Relaxed surfaces of Pt6TlGa5 (P-62m)

Miller indices refer to the conventional cell with roughly a = 6.7 Å, c = 5.5 Å. A slab's termination, or an adsorbate's site, needn't be the most stable one. Unless it was free, the lattice is the bulk crystal's, which may come from another functional.

A (11-20) slab (15 Ga, 18 Pt and 3 Tl atoms), relaxed in RPBE with the first 17 atoms held:
36
Lattice="5.5954 0 0 0 11.7496 0 0 0 23.5083" pbc="T T F"
Tl 0 5.875 5.604
Ga 0 1.965 6.355
Ga 0 9.785 6.355
Pt 1.467 0 6.925
Pt 4.128 0 6.925
Pt 1.426 3.846 7.225
Pt 4.169 3.846 7.225
Pt 1.426 7.903 7.225
Pt 4.169 7.903 7.225
Ga 2.798 5.875 8.065
Ga 2.798 1.903 8.237
Ga 2.798 9.846 8.237
Tl 0 0 9.342
Ga 0 3.917 9.342
Ga 0 7.833 9.342
Pt 1.43 5.875 10.29
Pt 4.166 5.875 10.29
Pt 1.436 2.109 10.556
Pt 4.159 2.109 10.556
Pt 1.436 9.641 10.556
Pt 4.159 9.641 10.556
Ga 2.798 0 11.51
Ga 2.798 4.02 11.691
Ga 2.798 7.73 11.691
Ga 0 2.017 12.735
Tl 0 5.875 12.688
Ga 0 9.733 12.735
Pt 1.364 0 13.669
Pt 4.231 0 13.669
Pt 1.401 3.827 13.931
Pt 4.194 3.827 13.931
Pt 1.401 7.923 13.931
Pt 4.194 7.923 13.931
Ga 2.798 1.865 14.569
Ga 2.798 5.875 14.634
Ga 2.798 9.884 14.569

A (11-20) slab (15 Ga, 18 Pt and 3 Tl atoms), relaxed in RPBE with the first 19 atoms held:
36
Lattice="5.5954 0 0 0 11.7496 0 0 0 23.5083" pbc="T T F"
Ga 2.798 5.875 6.38
Ga 2.798 1.864 6.458
Ga 2.798 9.886 6.458
Pt 1.404 3.83 7.09
Pt 4.191 3.83 7.09
Pt 1.404 7.92 7.09
Pt 4.191 7.92 7.09
Pt 1.367 0 7.363
Pt 4.228 0 7.363
Ga 0 2.02 8.265
Tl 0 5.875 8.323
Ga 0 9.73 8.265
Ga 2.798 4.026 9.342
Ga 2.798 7.723 9.342
Ga 2.798 0 9.532
Pt 1.43 2.116 10.445
Pt 4.166 2.116 10.445
Pt 1.43 9.633 10.445
Pt 4.166 9.633 10.445
Pt 1.432 5.875 10.727
Pt 4.163 5.875 10.727
Tl 0 0 11.655
Ga 0 3.918 11.674
Ga 0 7.832 11.674
Ga 2.798 1.907 12.767
Ga 2.798 9.842 12.767
Ga 2.798 5.875 12.952
Pt 1.426 3.846 13.789
Pt 4.169 3.846 13.789
Pt 1.426 7.903 13.789
Pt 4.169 7.903 13.789
Pt 1.468 0 14.075
Pt 4.128 0 14.075
Ga 0 1.961 14.65
Ga 0 9.789 14.65
Tl 0 5.875 15.412

A (11-20) slab with H added as an adsorbate (30 Ga, 1 H, 36 Pt and 6 Tl atoms), relaxed in RPBE with the first 34 atoms held:
73
Lattice="11.1907 0 0 0 11.7496 0 0 0 23.5083" pbc="T T F"
Tl 0 5.875 5.604
Tl 5.595 5.875 5.604
Ga 0 1.965 6.355
Ga 5.595 1.965 6.355
Ga 0 9.785 6.355
Ga 5.595 9.785 6.355
Pt 1.467 0 6.925
Pt 4.128 0 6.925
Pt 7.062 0 6.925
Pt 9.724 0 6.925
Pt 1.426 3.846 7.225
Pt 4.169 3.846 7.225
Pt 7.021 3.846 7.225
Pt 9.765 3.846 7.225
Pt 1.426 7.903 7.225
Pt 4.169 7.903 7.225
Pt 7.021 7.903 7.225
Pt 9.765 7.903 7.225
Ga 2.798 5.875 8.065
Ga 8.393 5.875 8.065
Ga 2.798 1.903 8.237
Ga 8.393 1.903 8.237
Ga 2.798 9.846 8.237
Ga 8.393 9.846 8.237
Tl 0 0 9.342
Tl 5.595 0 9.342
Ga 0 3.917 9.342
Ga 5.595 3.917 9.342
Ga 0 7.833 9.342
Ga 5.595 7.833 9.342
Pt 1.43 5.875 10.29
Pt 4.166 5.875 10.29
Pt 7.025 5.875 10.29
Pt 9.761 5.875 10.29
Pt 1.434 2.118 10.575
Pt 4.161 2.107 10.55
Pt 7.029 2.107 10.55
Pt 9.757 2.118 10.575
Pt 1.434 9.64 10.562
Pt 4.158 9.639 10.555
Pt 7.033 9.639 10.555
Pt 9.757 9.64 10.562
Ga 2.795 -0.001 11.511
Ga 8.396 -0.001 11.511
Ga 2.791 4.03 11.661
Ga 8.4 4.03 11.661
Ga 2.795 7.727 11.691
Ga 8.396 7.727 11.691
Ga 0 2.005 12.748
Ga 5.595 1.978 12.735
Tl 0 5.85 12.687
Tl 5.595 5.879 12.691
Ga 0 9.723 12.744
Ga 5.595 9.717 12.726
Pt 1.362 11.743 13.675
Pt 4.23 11.718 13.671
Pt 6.961 11.718 13.671
Pt 9.828 11.743 13.675
Pt 4.167 3.813 13.856
Pt 7.024 3.813 13.856
Pt 1.398 7.903 13.932
Pt 4.19 7.923 13.93
Pt 7.001 7.923 13.93
Pt 9.793 7.903 13.932
Pt 1.416 3.816 14.068
Pt 9.775 3.816 14.068
Ga 2.828 1.834 14.584
Ga 8.363 1.834 14.584
Ga 2.823 5.88 14.646
Ga 8.368 5.88 14.646
Ga 2.778 9.87 14.569
Ga 8.412 9.87 14.569
H 0 3.841 15.103

A (11-20) slab with H added as an adsorbate (30 Ga, 1 H, 36 Pt and 6 Tl atoms), relaxed in RPBE with the first 38 atoms held:
73
Lattice="11.1907 0 0 0 11.7496 0 0 0 23.5083" pbc="T T F"
Ga 2.798 5.875 6.38
Ga 8.393 5.875 6.38
Ga 2.798 1.864 6.458
Ga 8.393 1.864 6.458
Ga 2.798 9.886 6.458
Ga 8.393 9.886 6.458
Pt 1.404 3.83 7.09
Pt 4.191 3.83 7.09
Pt 7 3.83 7.09
Pt 9.786 3.83 7.09
Pt 1.404 7.92 7.09
Pt 4.191 7.92 7.09
Pt 7 7.92 7.09
Pt 9.786 7.92 7.09
Pt 1.367 0 7.363
Pt 4.228 0 7.363
Pt 6.963 0 7.363
Pt 9.823 0 7.363
Ga 0 2.02 8.265
Ga 5.595 2.02 8.265
Tl 0 5.875 8.323
Tl 5.595 5.875 8.323
Ga 0 9.73 8.265
Ga 5.595 9.73 8.265
Ga 2.798 4.026 9.342
Ga 8.393 4.026 9.342
Ga 2.798 7.723 9.342
Ga 8.393 7.723 9.342
Ga 2.798 0 9.532
Ga 8.393 0 9.532
Pt 1.43 2.116 10.445
Pt 4.166 2.116 10.445
Pt 7.025 2.116 10.445
Pt 9.761 2.116 10.445
Pt 1.43 9.633 10.445
Pt 4.166 9.633 10.445
Pt 7.025 9.633 10.445
Pt 9.761 9.633 10.445
Pt 1.432 5.877 10.73
Pt 4.163 5.877 10.73
Pt 7.027 5.876 10.724
Pt 9.759 5.876 10.724
Tl 0.027 -0.001 11.663
Tl 5.568 -0.001 11.663
Ga 0.004 3.918 11.674
Ga 5.592 3.918 11.674
Ga 0.003 7.833 11.68
Ga 5.592 7.833 11.68
Ga 2.798 1.923 12.768
Ga 8.393 1.909 12.764
Ga 2.798 9.834 12.77
Ga 8.393 9.848 12.765
Ga 8.393 5.883 12.945
Ga 2.798 5.883 12.955
Pt 1.426 3.849 13.794
Pt 4.169 3.849 13.794
Pt 7.023 3.854 13.784
Pt 9.763 3.854 13.784
Pt 1.425 7.912 13.802
Pt 4.17 7.912 13.802
Pt 7.024 7.906 13.791
Pt 9.762 7.906 13.791
Pt 7.055 0.005 14.047
Pt 9.732 0.005 14.047
Pt 1.432 0.005 14.168
Pt 4.163 0.005 14.168
Ga 5.62 1.984 14.686
Ga 11.166 1.984 14.686
Ga 5.623 9.778 14.689
Ga 11.164 9.778 14.689
H 2.798 0.005 15.268
Tl 5.604 5.877 15.39
Tl 11.182 5.877 15.39

A (11-20) slab with H added as an adsorbate (30 Ga, 1 H, 36 Pt and 6 Tl atoms), relaxed in RPBE with the first 38 atoms held:
73
Lattice="11.1907 0 0 0 11.7496 0 0 0 23.5083" pbc="T T F"
Ga 2.798 5.875 6.38
Ga 8.393 5.875 6.38
Ga 2.798 1.864 6.458
Ga 8.393 1.864 6.458
Ga 2.798 9.886 6.458
Ga 8.393 9.886 6.458
Pt 1.404 3.83 7.09
Pt 4.191 3.83 7.09
Pt 7 3.83 7.09
Pt 9.786 3.83 7.09
Pt 1.404 7.92 7.09
Pt 4.191 7.92 7.09
Pt 7 7.92 7.09
Pt 9.786 7.92 7.09
Pt 1.367 0 7.363
Pt 4.228 0 7.363
Pt 6.963 0 7.363
Pt 9.823 0 7.363
Ga 0 2.02 8.265
Ga 5.595 2.02 8.265
Tl 0 5.875 8.323
Tl 5.595 5.875 8.323
Ga 0 9.73 8.265
Ga 5.595 9.73 8.265
Ga 2.798 4.026 9.342
Ga 8.393 4.026 9.342
Ga 2.798 7.723 9.342
Ga 8.393 7.723 9.342
Ga 2.798 0 9.532
Ga 8.393 0 9.532
Pt 1.43 2.116 10.445
Pt 4.166 2.116 10.445
Pt 7.025 2.116 10.445
Pt 9.761 2.116 10.445
Pt 1.43 9.633 10.445
Pt 4.166 9.633 10.445
Pt 7.025 9.633 10.445
Pt 9.761 9.633 10.445
Pt 1.428 5.862 10.74
Pt 4.157 5.875 10.738
Pt 7.034 5.875 10.738
Pt 9.763 5.862 10.74
Tl 5.595 11.747 11.65
Tl 0 0.013 11.652
Ga 0 3.903 11.69
Ga 5.595 3.922 11.672
Ga 0 7.829 11.675
Ga 5.595 7.827 11.663
Ga 2.82 1.885 12.735
Ga 8.37 1.885 12.735
Ga 2.792 9.849 12.777
Ga 8.399 9.849 12.777
Ga 2.752 5.847 12.984
Ga 8.439 5.847 12.984
Pt 1.415 3.726 13.795
Pt 9.776 3.726 13.795
Pt 4.158 3.827 13.78
Pt 7.033 3.827 13.78
Pt 1.419 7.928 13.796
Pt 4.161 7.887 13.772
Pt 7.03 7.887 13.772
Pt 9.772 7.928 13.796
Pt 1.448 0.105 14.073
Pt 9.743 0.105 14.073
Pt 4.114 11.735 14.069
Pt 7.077 11.735 14.069
Ga 5.595 1.945 14.638
Ga 5.595 9.774 14.613
Ga 0 9.858 14.604
Ga 0 1.994 15.105
Tl 0 5.831 15.329
Tl 5.595 5.862 15.358
H 0 2.092 16.691

A (11-20) slab (30 Ga, 36 Pt and 6 Tl atoms), relaxed in RPBE with the first 34 atoms held:
72
Lattice="11.1907 0 0 0 11.7496 0 0 0 23.5083" pbc="T T F"
Tl 0 5.875 5.604
Tl 5.595 5.875 5.604
Ga 0 1.965 6.355
Ga 5.595 1.965 6.355
Ga 0 9.785 6.355
Ga 5.595 9.785 6.355
Pt 1.467 0 6.925
Pt 4.128 0 6.925
Pt 7.062 0 6.925
Pt 9.724 0 6.925
Pt 1.426 3.846 7.225
Pt 4.169 3.846 7.225
Pt 7.021 3.846 7.225
Pt 9.765 3.846 7.225
Pt 1.426 7.903 7.225
Pt 4.169 7.903 7.225
Pt 7.021 7.903 7.225
Pt 9.765 7.903 7.225
Ga 2.798 5.875 8.065
Ga 8.393 5.875 8.065
Ga 2.798 1.903 8.237
Ga 8.393 1.903 8.237
Ga 2.798 9.846 8.237
Ga 8.393 9.846 8.237
Tl 0 0 9.342
Tl 5.595 0 9.342
Ga 0 3.917 9.342
Ga 5.595 3.917 9.342
Ga 0 7.833 9.342
Ga 5.595 7.833 9.342
Pt 1.43 5.875 10.29
Pt 4.166 5.875 10.29
Pt 7.025 5.875 10.29
Pt 9.761 5.875 10.29
Pt 1.436 2.111 10.558
Pt 4.16 2.108 10.558
Pt 7.03 2.108 10.558
Pt 9.755 2.111 10.558
Pt 1.436 9.64 10.556
Pt 4.16 9.64 10.556
Pt 7.031 9.64 10.556
Pt 9.755 9.64 10.556
Ga 2.796 0 11.507
Ga 8.395 0 11.507
Ga 2.8 4.021 11.686
Ga 8.39 4.021 11.686
Ga 2.797 7.729 11.684
Ga 8.394 7.729 11.684
Ga 0 2.007 12.739
Ga 5.595 2.014 12.741
Tl 0 5.876 12.685
Tl 5.595 5.871 12.687
Ga 0 9.734 12.734
Ga 5.595 9.736 12.737
Pt 4.23 0 13.666
Pt 6.96 0 13.666
Pt 1.365 11.744 13.667
Pt 9.826 11.744 13.667
Pt 1.4 3.827 13.922
Pt 4.192 3.825 13.926
Pt 6.999 3.825 13.926
Pt 9.79 3.827 13.922
Pt 1.403 7.923 13.922
Pt 4.193 7.919 13.921
Pt 6.998 7.919 13.921
Pt 9.788 7.923 13.922
Ga 2.794 1.863 14.563
Ga 8.397 1.863 14.563
Ga 2.795 5.873 14.616
Ga 8.395 5.873 14.616
Ga 2.802 9.882 14.565
Ga 8.388 9.882 14.565

A (11-20) slab with S added as an adsorbate (30 Ga, 36 Pt, 1 S and 6 Tl atoms), relaxed in RPBE with the first 38 atoms held:
73
Lattice="11.1907 0 0 0 11.7496 0 0 0 23.5083" pbc="T T F"
Ga 2.798 5.875 6.38
Ga 8.393 5.875 6.38
Ga 2.798 1.864 6.458
Ga 8.393 1.864 6.458
Ga 2.798 9.886 6.458
Ga 8.393 9.886 6.458
Pt 1.404 3.83 7.09
Pt 4.191 3.83 7.09
Pt 7 3.83 7.09
Pt 9.786 3.83 7.09
Pt 1.404 7.92 7.09
Pt 4.191 7.92 7.09
Pt 7 7.92 7.09
Pt 9.786 7.92 7.09
Pt 1.367 0 7.363
Pt 4.228 0 7.363
Pt 6.963 0 7.363
Pt 9.823 0 7.363
Ga 0 2.02 8.265
Ga 5.595 2.02 8.265
Tl 0 5.875 8.323
Tl 5.595 5.875 8.323
Ga 0 9.73 8.265
Ga 5.595 9.73 8.265
Ga 2.798 4.026 9.342
Ga 8.393 4.026 9.342
Ga 2.798 7.723 9.342
Ga 8.393 7.723 9.342
Ga 2.798 0 9.532
Ga 8.393 0 9.532
Pt 1.43 2.116 10.445
Pt 4.166 2.116 10.445
Pt 7.025 2.116 10.445
Pt 9.761 2.116 10.445
Pt 1.43 9.633 10.445
Pt 4.166 9.633 10.445
Pt 7.025 9.633 10.445
Pt 9.761 9.633 10.445
Pt 1.438 5.874 10.74
Pt 4.17 5.882 10.714
Pt 7.021 5.882 10.714
Pt 9.752 5.874 10.74
Ga 0 3.915 11.612
Ga 0 7.832 11.641
Tl 5.595 11.747 11.629
Ga 5.595 3.92 11.656
Ga 5.595 7.84 11.682
Tl 0 0.013 11.78
Ga 2.773 1.899 12.769
Ga 8.418 1.899 12.769
Ga 2.757 9.9 12.769
Ga 8.433 9.9 12.769
Ga 2.858 5.917 12.943
Ga 8.333 5.917 12.943
Pt 1.437 3.899 13.719
Pt 9.754 3.899 13.719
Pt 4.165 3.851 13.767
Pt 7.025 3.851 13.767
Pt 1.436 7.892 13.755
Pt 9.755 7.892 13.755
Pt 4.167 7.971 13.793
Pt 7.024 7.971 13.793
Pt 4.144 0.022 14.052
Pt 7.047 0.022 14.052
Pt 1.518 0.008 14.296
Pt 9.673 0.008 14.296
Ga 5.595 1.985 14.64
Ga 0 9.739 14.587
Ga 5.595 9.826 14.693
Ga 0 2.187 14.77
Tl 0 5.905 15.436
Tl 5.595 5.901 15.357
S 0 0.436 16.217

A (11-20) slab with S added as an adsorbate (30 Ga, 36 Pt, 1 S and 6 Tl atoms), relaxed in RPBE with the first 38 atoms held:
73
Lattice="11.1907 0 0 0 11.7496 0 0 0 23.5083" pbc="T T F"
Ga 2.798 5.875 6.38
Ga 8.393 5.875 6.38
Ga 2.798 1.864 6.458
Ga 8.393 1.864 6.458
Ga 2.798 9.886 6.458
Ga 8.393 9.886 6.458
Pt 1.404 3.83 7.09
Pt 4.191 3.83 7.09
Pt 7 3.83 7.09
Pt 9.786 3.83 7.09
Pt 1.404 7.92 7.09
Pt 4.191 7.92 7.09
Pt 7 7.92 7.09
Pt 9.786 7.92 7.09
Pt 1.367 0 7.363
Pt 4.228 0 7.363
Pt 6.963 0 7.363
Pt 9.823 0 7.363
Ga 0 2.02 8.265
Ga 5.595 2.02 8.265
Tl 0 5.875 8.323
Tl 5.595 5.875 8.323
Ga 0 9.73 8.265
Ga 5.595 9.73 8.265
Ga 2.798 4.026 9.342
Ga 8.393 4.026 9.342
Ga 2.798 7.723 9.342
Ga 8.393 7.723 9.342
Ga 2.798 0 9.532
Ga 8.393 0 9.532
Pt 1.43 2.116 10.445
Pt 4.166 2.116 10.445
Pt 7.025 2.116 10.445
Pt 9.761 2.116 10.445
Pt 1.43 9.633 10.445
Pt 4.166 9.633 10.445
Pt 7.025 9.633 10.445
Pt 9.761 9.633 10.445
Pt 1.433 5.875 10.728
Pt 4.165 5.875 10.741
Pt 7.025 5.875 10.741
Pt 9.758 5.875 10.728
Tl 0 0 11.618
Ga 0 3.918 11.665
Ga 5.595 3.911 11.666
Ga 0 7.831 11.665
Ga 5.595 7.838 11.666
Tl 5.595 0 11.764
Ga 2.814 1.881 12.752
Ga 8.376 1.88 12.751
Ga 2.814 9.869 12.752
Ga 8.376 9.87 12.751
Ga 2.795 5.875 12.959
Ga 8.396 5.875 12.958
Pt 1.429 3.828 13.776
Pt 4.159 3.834 13.787
Pt 7.032 3.834 13.786
Pt 9.761 3.828 13.776
Pt 1.429 7.921 13.776
Pt 4.159 7.916 13.787
Pt 7.032 7.916 13.786
Pt 9.761 7.922 13.776
Pt 1.432 0 14.047
Pt 9.757 0 14.046
Pt 4.051 0 14.228
Pt 7.139 0 14.229
Ga 0 1.968 14.663
Ga 5.595 2.031 14.732
Ga 5.595 9.719 14.732
Ga 0 9.782 14.663
Tl -0.001 5.875 15.36
Tl 5.596 5.875 15.411
S 5.591 0 16.169

A (11-20) slab with S added as an adsorbate (30 Ga, 36 Pt, 1 S and 6 Tl atoms), relaxed in RPBE with the first 34 atoms held:
73
Lattice="11.1907 0 0 0 11.7496 0 0 0 23.5083" pbc="T T F"
Tl 0 5.875 5.604
Tl 5.595 5.875 5.604
Ga 0 1.965 6.355
Ga 5.595 1.965 6.355
Ga 0 9.785 6.355
Ga 5.595 9.785 6.355
Pt 1.467 0 6.925
Pt 4.128 0 6.925
Pt 7.062 0 6.925
Pt 9.724 0 6.925
Pt 1.426 3.846 7.225
Pt 4.169 3.846 7.225
Pt 7.021 3.846 7.225
Pt 9.765 3.846 7.225
Pt 1.426 7.903 7.225
Pt 4.169 7.903 7.225
Pt 7.021 7.903 7.225
Pt 9.765 7.903 7.225
Ga 2.798 5.875 8.065
Ga 8.393 5.875 8.065
Ga 2.798 1.903 8.237
Ga 8.393 1.903 8.237
Ga 2.798 9.846 8.237
Ga 8.393 9.846 8.237
Tl 0 0 9.342
Tl 5.595 0 9.342
Ga 0 3.917 9.342
Ga 5.595 3.917 9.342
Ga 0 7.833 9.342
Ga 5.595 7.833 9.342
Pt 1.43 5.875 10.29
Pt 4.166 5.875 10.29
Pt 7.025 5.875 10.29
Pt 9.761 5.875 10.29
Pt 4.161 2.124 10.549
Pt 7.03 2.124 10.549
Pt 4.154 9.64 10.545
Pt 7.037 9.64 10.545
Pt 1.426 2.123 10.576
Pt 9.765 2.123 10.576
Pt 1.434 9.64 10.557
Pt 9.757 9.64 10.557
Ga 2.801 0.003 11.486
Ga 8.39 0.003 11.486
Ga 2.751 4.031 11.702
Ga 8.44 4.031 11.702
Ga 2.797 7.73 11.682
Ga 8.394 7.73 11.682
Ga 5.595 1.975 12.729
Tl 0 5.831 12.703
Tl 5.595 5.914 12.676
Ga 0 9.72 12.732
Ga 5.595 9.715 12.703
Ga 0 2.043 12.773
Pt 1.361 11.747 13.637
Pt 4.235 11.702 13.646
Pt 6.956 11.702 13.646
Pt 9.83 11.747 13.637
Pt 4.199 3.832 13.858
Pt 6.991 3.832 13.858
Pt 1.398 7.915 13.915
Pt 9.792 7.915 13.915
Pt 4.193 7.953 13.928
Pt 6.998 7.953 13.928
Pt 1.444 3.846 14.195
Pt 9.746 3.846 14.195
Ga 2.852 1.831 14.491
Ga 8.339 1.831 14.491
Ga 2.862 5.915 14.627
Ga 8.329 5.915 14.627
Ga 2.765 9.886 14.576
Ga 8.426 9.886 14.576
S 0 3.772 16.01

A (11-20) slab with S added as an adsorbate (30 Ga, 36 Pt, 1 S and 6 Tl atoms), relaxed in RPBE with the first 34 atoms held:
73
Lattice="11.1907 0 0 0 11.7496 0 0 0 23.5083" pbc="T T F"
Tl 0 5.875 5.604
Tl 5.595 5.875 5.604
Ga 0 1.965 6.355
Ga 5.595 1.965 6.355
Ga 0 9.785 6.355
Ga 5.595 9.785 6.355
Pt 1.467 0 6.925
Pt 4.128 0 6.925
Pt 7.062 0 6.925
Pt 9.724 0 6.925
Pt 1.426 3.846 7.225
Pt 4.169 3.846 7.225
Pt 7.021 3.846 7.225
Pt 9.765 3.846 7.225
Pt 1.426 7.903 7.225
Pt 4.169 7.903 7.225
Pt 7.021 7.903 7.225
Pt 9.765 7.903 7.225
Ga 2.798 5.875 8.065
Ga 8.393 5.875 8.065
Ga 2.798 1.903 8.237
Ga 8.393 1.903 8.237
Ga 2.798 9.846 8.237
Ga 8.393 9.846 8.237
Tl 0 0 9.342
Tl 5.595 0 9.342
Ga 0 3.917 9.342
Ga 5.595 3.917 9.342
Ga 0 7.833 9.342
Ga 5.595 7.833 9.342
Pt 1.43 5.875 10.29
Pt 4.166 5.875 10.29
Pt 7.025 5.875 10.29
Pt 9.761 5.875 10.29
Pt 1.442 2.115 10.549
Pt 7.042 2.108 10.544
Pt 1.442 9.634 10.549
Pt 7.042 9.642 10.544
Pt 4.16 2.124 10.555
Pt 9.776 2.111 10.585
Pt 4.16 9.626 10.555
Pt 9.776 9.639 10.585
Ga 2.815 0 11.476
Ga 8.394 0 11.464
Ga 8.396 4.016 11.688
Ga 8.396 7.734 11.688
Ga 2.757 4.019 11.754
Ga 2.757 7.73 11.754
Tl 11.159 5.875 12.645
Ga 5.588 1.995 12.725
Tl 5.609 5.875 12.674
Ga 5.588 9.755 12.725
Ga 0.077 2.125 12.786
Ga 0.077 9.624 12.786
Pt 1.366 0 13.611
Pt 6.969 0 13.625
Pt 9.865 0 13.575
Pt 4.217 0 13.654
Pt 4.209 3.822 13.926
Pt 6.99 3.805 13.92
Pt 4.209 7.927 13.926
Pt 6.99 7.945 13.92
Pt 9.766 3.863 13.953
Pt 9.766 7.886 13.953
Pt 1.364 3.938 14.108
Pt 1.364 7.812 14.108
Ga 8.43 1.845 14.493
Ga 2.752 1.895 14.473
Ga 2.752 9.855 14.473
Ga 8.43 9.904 14.493
Ga 8.327 5.875 14.649
Ga 3.204 5.875 14.963
S 1.124 5.875 15.823
